Relaxed structures from a DFT study of PtCl2(CO)2 adsorbed on Si-terminated PtSi(011) (axes b < a < c)

They can include metastable forms and reference structures, such as a clean host or a free molecule. Learned potentials proposed many of the starting structures, and made any amorphous part.

A slab (C2Cl2O2Pt49Si48), relaxed in rev-vdW-DF2 with the first 48 atoms held:
103
Lattice="13.2958 0 0 -5.9615 11.8844 0 0 0 25" pbc="T T F"
Si 6.135 1.099 6
Si 12.101 1.52 6
Si 1.321 4.07 6
Si 7.286 4.491 6
Si -3.494 7.041 6
Si 2.472 7.462 6
Si 4.988 10.012 6
Si -2.342 10.433 6
Pt 3.877 0.831 6.859
Pt 8.06 2.352 6.859
Pt -0.938 3.802 6.859
Pt 3.245 5.323 6.859
Pt 7.544 6.773 6.859
Pt -1.569 8.294 6.859
Pt 2.729 9.744 6.859
Pt 6.912 11.265 6.859
Pt 10.164 0.376 7.21
Pt 1.167 1.826 7.21
Pt 5.35 3.347 7.21
Pt 9.648 4.797 7.21
Pt 0.535 6.318 7.21
Pt 4.834 7.768 7.21
Pt -4.279 9.289 7.21
Pt 0.019 10.739 7.21
Si 7.906 0.108 8.069
Si 10.422 2.658 8.069
Si 3.091 3.079 8.069
Si 5.607 5.629 8.069
Si -1.723 6.051 8.069
Si 0.793 8.601 8.069
Si 6.758 9.022 8.069
Si -4.021 11.572 8.069
Si 4.608 0.151 9.099
Si 7.124 2.701 9.099
Si -0.206 3.122 9.099
Si 2.31 5.672 9.099
Si 8.275 6.093 9.099
Si -2.505 8.643 9.099
Si 3.461 9.065 9.099
Si 5.977 11.615 9.099
Pt 0.567 0.984 9.958
Pt 4.866 2.433 9.958
Pt 9.049 3.955 9.958
Pt 0.051 5.405 9.958
Pt 4.234 6.926 9.958
Pt 8.533 8.376 9.958
Pt -0.58 9.897 9.958
Pt 3.719 11.347 9.958
Pt 11.175 1.97 10.243
Pt 6.955 0.467 10.265
Pt 2.14 3.449 10.266
Pt 6.361 4.931 10.251
Pt -2.674 6.416 10.262
Pt 1.549 7.91 10.265
Pt 5.796 9.387 10.265
Pt -3.283 10.875 10.286
Si 2.868 1.299 11.095
Si 8.943 1.638 11.114
Si -1.967 4.271 11.116
Si 4.132 4.615 11.118
Si 6.515 7.237 11.076
Si -0.679 7.578 11.127
Si 1.707 10.208 11.124
Si 7.762 10.574 11.141
Si -0.436 1.243 12.293
Si 5.553 1.647 12.275
Si 8.074 4.176 12.28
Si 0.717 4.631 12.284
Si 3.253 7.165 12.296
Si 9.242 7.585 12.281
Si -1.58 10.133 12.275
Si 4.421 10.538 12.284
Pt 10.536 0.987 12.987
Pt 1.559 2.432 13.004
Pt 5.737 3.953 13.025
Pt 0.41 11.336 13.03
Pt 10.039 5.402 13.051
Pt 7.258 6.352 13.14
Pt 0.923 6.932 13.05
Pt 5.258 8.353 13.062
Pt -3.906 9.884 13.114
Pt 3.618 0.427 13.18
Pt 7.839 1.901 13.205
Pt -1.238 3.406 13.202
Pt 3.027 4.871 13.199
Pt -1.771 7.854 13.219
Pt 2.466 9.333 13.203
Pt 6.748 10.853 13.299
Si 1.386 0.222 14.116
Si 3.824 2.718 14.144
Si 7.52 8.614 14.083
Si 2.677 11.631 14.137
Si 9.785 3.133 14.174
Si -0.987 5.693 14.176
Si 4.975 6.1 14.151
Si 0.178 9.098 14.162
Cl 5.75 11.283 15.906
C 1.431 0.668 16.066
Cl 7.841 8.16 16.094
O 2.113 1.526 16.524
Pt -5.633 11.293 17.182
C -4.327 11.165 18.489
O -3.527 11.088 19.31

A slab (C2Cl2O2Pt49Si48), relaxed in rev-vdW-DF2 with the first 48 atoms held:
103
Lattice="13.2958 0 0 -5.9615 11.8844 0 0 0 25" pbc="T T F"
Si 6.135 1.099 6
Si 12.101 1.52 6
Si 1.321 4.07 6
Si 7.286 4.491 6
Si -3.494 7.041 6
Si 2.472 7.462 6
Si 4.988 10.012 6
Si -2.342 10.433 6
Pt 3.877 0.831 6.859
Pt 8.06 2.352 6.859
Pt -0.938 3.802 6.859
Pt 3.245 5.323 6.859
Pt 7.544 6.773 6.859
Pt -1.569 8.294 6.859
Pt 2.729 9.744 6.859
Pt 6.912 11.265 6.859
Pt 10.164 0.376 7.21
Pt 1.167 1.826 7.21
Pt 5.35 3.347 7.21
Pt 9.648 4.797 7.21
Pt 0.535 6.318 7.21
Pt 4.834 7.768 7.21
Pt -4.279 9.289 7.21
Pt 0.019 10.739 7.21
Si 7.906 0.108 8.069
Si 10.422 2.658 8.069
Si 3.091 3.079 8.069
Si 5.607 5.629 8.069
Si -1.723 6.051 8.069
Si 0.793 8.601 8.069
Si 6.758 9.022 8.069
Si -4.021 11.572 8.069
Si 4.608 0.151 9.099
Si 7.124 2.701 9.099
Si -0.206 3.122 9.099
Si 2.31 5.672 9.099
Si 8.275 6.093 9.099
Si -2.505 8.643 9.099
Si 3.461 9.065 9.099
Si 5.977 11.615 9.099
Pt 0.567 0.984 9.958
Pt 4.866 2.433 9.958
Pt 9.049 3.955 9.958
Pt 0.051 5.405 9.958
Pt 4.234 6.926 9.958
Pt 8.533 8.376 9.958
Pt -0.58 9.897 9.958
Pt 3.719 11.347 9.958
Pt 6.942 0.477 10.273
Pt 11.164 1.954 10.261
Pt 2.147 3.435 10.252
Pt 6.363 4.936 10.26
Pt -2.692 6.418 10.288
Pt 1.538 7.907 10.257
Pt 5.805 9.378 10.254
Pt -3.256 10.882 10.289
Si 2.864 1.294 11.136
Si 8.914 1.674 11.101
Si -1.969 4.274 11.073
Si 4.132 4.609 11.123
Si 6.514 7.234 11.124
Si -0.703 7.606 11.121
Si 1.683 10.214 11.092
Si 7.811 10.529 11.12
Si -0.424 1.215 12.21
Si 5.512 1.636 12.318
Si 8.043 4.202 12.305
Si 0.726 4.644 12.269
Si 3.226 7.165 12.278
Si 9.207 7.591 12.311
Si -1.613 10.172 12.3
Si 4.379 10.538 12.283
Pt 10.57 0.973 13.026
Pt 1.54 2.459 12.988
Pt 5.714 3.955 13.047
Pt 0.882 6.936 13.039
Pt 5.201 8.359 13.032
Pt -1.217 3.409 13.134
Pt 10.015 5.378 13.122
Pt -3.934 9.894 13.103
Pt 0.376 11.341 13.099
Pt 7.841 1.915 13.214
Pt 3.013 4.89 13.202
Pt 7.248 6.379 13.216
Pt -1.799 7.882 13.227
Pt 2.406 9.35 13.169
Pt 6.679 10.793 13.18
Pt 3.533 0.458 13.269
Si -1.02 5.699 14.095
Si 0.125 9.105 14.145
Si 2.673 11.66 14.092
Si 1.147 0.28 14.175
Si 3.785 2.744 14.175
Si 9.829 3.086 14.193
Si 4.962 6.113 14.172
Si 7.469 8.663 14.18
Pt 12.317 1.434 15.219
C 10.565 2.526 15.951
Cl -0.628 5.484 16.122
Cl 2.999 11.339 16.117
C -0.082 1.609 16.844
O 10.299 2.679 17.09
O 0.462 1.764 17.844

A slab (C2Cl2O2Pt49Si48), relaxed in rev-vdW-DF2 with the first 48 atoms held:
103
Lattice="13.2958 0 0 -5.9615 11.8844 0 0 0 25" pbc="T T F"
Si 6.135 1.099 6
Si 12.101 1.52 6
Si 1.321 4.07 6
Si 7.286 4.491 6
Si -3.494 7.041 6
Si 2.472 7.462 6
Si 4.988 10.012 6
Si -2.342 10.433 6
Pt 3.877 0.831 6.859
Pt 8.06 2.352 6.859
Pt -0.938 3.802 6.859
Pt 3.245 5.323 6.859
Pt 7.544 6.773 6.859
Pt -1.569 8.294 6.859
Pt 2.729 9.744 6.859
Pt 6.912 11.265 6.859
Pt 10.164 0.376 7.21
Pt 1.167 1.826 7.21
Pt 5.35 3.347 7.21
Pt 9.648 4.797 7.21
Pt 0.535 6.318 7.21
Pt 4.834 7.768 7.21
Pt -4.279 9.289 7.21
Pt 0.019 10.739 7.21
Si 7.906 0.108 8.069
Si 10.422 2.658 8.069
Si 3.091 3.079 8.069
Si 5.607 5.629 8.069
Si -1.723 6.051 8.069
Si 0.793 8.601 8.069
Si 6.758 9.022 8.069
Si -4.021 11.572 8.069
Si 4.608 0.151 9.099
Si 7.124 2.701 9.099
Si -0.206 3.122 9.099
Si 2.31 5.672 9.099
Si 8.275 6.093 9.099
Si -2.505 8.643 9.099
Si 3.461 9.065 9.099
Si 5.977 11.615 9.099
Pt 0.567 0.984 9.958
Pt 4.866 2.433 9.958
Pt 9.049 3.955 9.958
Pt 0.051 5.405 9.958
Pt 4.234 6.926 9.958
Pt 8.533 8.376 9.958
Pt -0.58 9.897 9.958
Pt 3.719 11.347 9.958
Pt 6.938 0.468 10.263
Pt 11.166 1.968 10.273
Pt 2.141 3.442 10.266
Pt 6.36 4.941 10.258
Pt -2.681 6.413 10.261
Pt 1.553 7.906 10.269
Pt 5.808 9.384 10.264
Pt -3.267 10.881 10.263
Si 2.849 1.297 11.13
Si 8.92 1.661 11.117
Si -1.965 4.274 11.115
Si 4.128 4.612 11.118
Si 6.509 7.242 11.121
Si -0.685 7.575 11.091
Si 1.716 10.211 11.076
Si 7.8 10.551 11.124
Si -0.414 1.22 12.284
Si 5.556 1.629 12.283
Si 8.055 4.207 12.29
Si 0.725 4.623 12.287
Si 3.236 7.16 12.285
Si 9.19 7.597 12.283
Si -1.589 10.149 12.293
Si 4.415 10.552 12.279
Pt 1.564 2.432 13.041
Pt 5.722 3.956 13.012
Pt 10.035 5.416 13.03
Pt 10.546 0.983 13.061
Pt 0.9 6.923 13.086
Pt 5.211 8.37 13.058
Pt -3.9 9.9 13.057
Pt 0.418 11.308 13.06
Pt 3.6 0.433 13.218
Pt 7.865 1.922 13.228
Pt -1.218 3.385 13.18
Pt 3.021 4.887 13.204
Pt 7.24 6.369 13.2
Pt -1.781 7.838 13.17
Pt 2.446 9.338 13.174
Pt 6.702 10.819 13.21
Si 0.169 9.071 14.095
Si 2.693 11.626 14.054
Si 1.315 0.18 14.172
Si 3.837 2.732 14.151
Si 9.828 3.182 14.155
Si -0.994 5.673 14.163
Si 4.968 6.108 14.18
Si 7.481 8.657 14.173
C 3.231 11.359 15.952
Cl 7.075 2.13 16.121
Cl -0.25 9.214 16.127
O 4.234 10.832 16.3
Pt 7.768 0.218 17.169
C 2.094 10.751 18.401
O 2.265 9.928 19.185

A slab (C2Cl2O2Pt49Si48), relaxed in rev-vdW-DF2 with the first 48 atoms held:
103
Lattice="13.2958 0 0 -5.9615 11.8844 0 0 0 25" pbc="T T F"
Si 6.135 1.099 6
Si 12.101 1.52 6
Si 1.321 4.07 6
Si 7.286 4.491 6
Si -3.494 7.041 6
Si 2.472 7.462 6
Si 4.988 10.012 6
Si -2.342 10.433 6
Pt 3.877 0.831 6.859
Pt 8.06 2.352 6.859
Pt -0.938 3.802 6.859
Pt 3.245 5.323 6.859
Pt 7.544 6.773 6.859
Pt -1.569 8.294 6.859
Pt 2.729 9.744 6.859
Pt 6.912 11.265 6.859
Pt 10.164 0.376 7.21
Pt 1.167 1.826 7.21
Pt 5.35 3.347 7.21
Pt 9.648 4.797 7.21
Pt 0.535 6.318 7.21
Pt 4.834 7.768 7.21
Pt -4.279 9.289 7.21
Pt 0.019 10.739 7.21
Si 7.906 0.108 8.069
Si 10.422 2.658 8.069
Si 3.091 3.079 8.069
Si 5.607 5.629 8.069
Si -1.723 6.051 8.069
Si 0.793 8.601 8.069
Si 6.758 9.022 8.069
Si -4.021 11.572 8.069
Si 4.608 0.151 9.099
Si 7.124 2.701 9.099
Si -0.206 3.122 9.099
Si 2.31 5.672 9.099
Si 8.275 6.093 9.099
Si -2.505 8.643 9.099
Si 3.461 9.065 9.099
Si 5.977 11.615 9.099
Pt 0.567 0.984 9.958
Pt 4.866 2.433 9.958
Pt 9.049 3.955 9.958
Pt 0.051 5.405 9.958
Pt 4.234 6.926 9.958
Pt 8.533 8.376 9.958
Pt -0.58 9.897 9.958
Pt 3.719 11.347 9.958
Pt 2.129 3.434 10.24
Pt 5.805 9.39 10.246
Pt 6.961 0.45 10.309
Pt 11.175 1.971 10.269
Pt 6.342 4.948 10.281
Pt -2.68 6.413 10.254
Pt 1.539 7.882 10.252
Pt -3.271 10.885 10.254
Si 2.847 1.303 11.116
Si 8.948 1.643 11.125
Si -1.961 4.268 11.118
Si 4.096 4.614 11.15
Si 6.518 7.247 11.111
Si -0.704 7.617 11.057
Si 1.73 10.181 11.142
Si 7.792 10.561 11.113
Si -0.416 1.253 12.292
Si 5.558 1.642 12.283
Si 8.075 4.202 12.284
Si 0.774 4.64 12.302
Si 3.266 7.207 12.259
Si 9.191 7.617 12.261
Si -1.579 10.18 12.271
Si 4.42 10.615 12.287
Pt 10.565 1.039 13.05
Pt 1.576 2.443 13.032
Pt 0.96 7.009 13.003
Pt 5.272 8.395 12.981
Pt -3.907 9.928 13.03
Pt 5.752 3.971 13.067
Pt 10.037 5.406 13.052
Pt -1.825 7.895 13.126
Pt 3.597 0.447 13.204
Pt 7.827 1.927 13.192
Pt -1.201 3.447 13.226
Pt 7.307 6.384 13.188
Pt 2.49 9.431 13.238
Pt 6.705 10.837 13.201
Pt 0.379 11.324 13.189
Pt 3.082 4.91 13.267
Si -0.991 5.778 14.016
Si 5.066 6.172 14.121
Si 0.095 9.05 14.134
Si 1.305 0.194 14.161
Si 3.887 2.703 14.165
Si 9.794 3.183 14.198
Si 7.516 8.696 14.198
Si 2.702 11.742 14.182
Pt 1.016 7.481 15.745
Cl 3.279 8.87 15.713
Cl 2.396 5.282 15.85
C -0.6 6.156 15.866
O -1.083 5.811 16.893
C 0.762 8.204 17.48
O 0.585 8.726 18.483

A slab (C2Cl2O2Pt49Si48), relaxed in rev-vdW-DF2 with the first 48 atoms held:
103
Lattice="13.2958 0 0 -5.9615 11.8844 0 0 0 25" pbc="T T F"
Si 6.135 1.099 6
Si 12.101 1.52 6
Si 1.321 4.07 6
Si 7.286 4.491 6
Si -3.494 7.041 6
Si 2.472 7.462 6
Si 4.988 10.012 6
Si -2.342 10.433 6
Pt 3.877 0.831 6.859
Pt 8.06 2.352 6.859
Pt -0.938 3.802 6.859
Pt 3.245 5.323 6.859
Pt 7.544 6.773 6.859
Pt -1.569 8.294 6.859
Pt 2.729 9.744 6.859
Pt 6.912 11.265 6.859
Pt 10.164 0.376 7.21
Pt 1.167 1.826 7.21
Pt 5.35 3.347 7.21
Pt 9.648 4.797 7.21
Pt 0.535 6.318 7.21
Pt 4.834 7.768 7.21
Pt -4.279 9.289 7.21
Pt 0.019 10.739 7.21
Si 7.906 0.108 8.069
Si 10.422 2.658 8.069
Si 3.091 3.079 8.069
Si 5.607 5.629 8.069
Si -1.723 6.051 8.069
Si 0.793 8.601 8.069
Si 6.758 9.022 8.069
Si -4.021 11.572 8.069
Si 4.608 0.151 9.099
Si 7.124 2.701 9.099
Si -0.206 3.122 9.099
Si 2.31 5.672 9.099
Si 8.275 6.093 9.099
Si -2.505 8.643 9.099
Si 3.461 9.065 9.099
Si 5.977 11.615 9.099
Pt 0.567 0.984 9.958
Pt 4.866 2.433 9.958
Pt 9.049 3.955 9.958
Pt 0.051 5.405 9.958
Pt 4.234 6.926 9.958
Pt 8.533 8.376 9.958
Pt -0.58 9.897 9.958
Pt 3.719 11.347 9.958
Pt 11.179 1.975 10.249
Pt -2.686 6.411 10.249
Pt 5.803 9.387 10.249
Pt 6.953 0.456 10.297
Pt 2.136 3.445 10.267
Pt 6.354 4.942 10.268
Pt 1.558 7.904 10.262
Pt -3.27 10.887 10.263
Si 2.842 1.305 11.131
Si 8.932 1.663 11.1
Si -1.969 4.276 11.113
Si 4.12 4.615 11.127
Si 6.501 7.246 11.116
Si -0.689 7.583 11.063
Si 1.732 10.192 11.149
Si 7.792 10.555 11.118
Si -0.417 1.237 12.282
Si 5.532 1.639 12.284
Si 8.029 4.214 12.276
Si 0.706 4.628 12.293
Si 3.196 7.192 12.284
Si 9.147 7.606 12.274
Si -1.605 10.173 12.281
Si 4.404 10.576 12.296
Pt 10.536 1.019 12.988
Pt 5.707 3.959 13.038
Pt 10.001 5.413 13.016
Pt 0.866 6.948 13.045
Pt 5.193 8.384 13.014
Pt 1.547 2.448 13.055
Pt -1.842 7.833 13.11
Pt -3.916 9.909 13.055
Pt 0.386 11.327 13.135
Pt 3.579 0.447 13.225
Pt 7.822 1.935 13.197
Pt -1.245 3.411 13.194
Pt 2.999 4.902 13.204
Pt 7.221 6.379 13.204
Pt 6.692 10.824 13.203
Pt 2.438 9.409 13.311
Si 0.067 9.064 14.043
Si -1.03 5.702 14.144
Si 2.708 11.744 14.117
Si 1.292 0.186 14.173
Si 3.813 2.75 14.17
Si 9.767 3.178 14.151
Si 4.944 6.125 14.155
Si 7.459 8.67 14.178
Cl 2.79 8.52 16.014
C -0.335 9.084 15.97
Cl 3.408 11.861 16.133
O -1.255 8.639 16.571
Pt 1.235 10.145 16.643
C 0.156 11.462 17.383
O 5.446 0.389 17.84
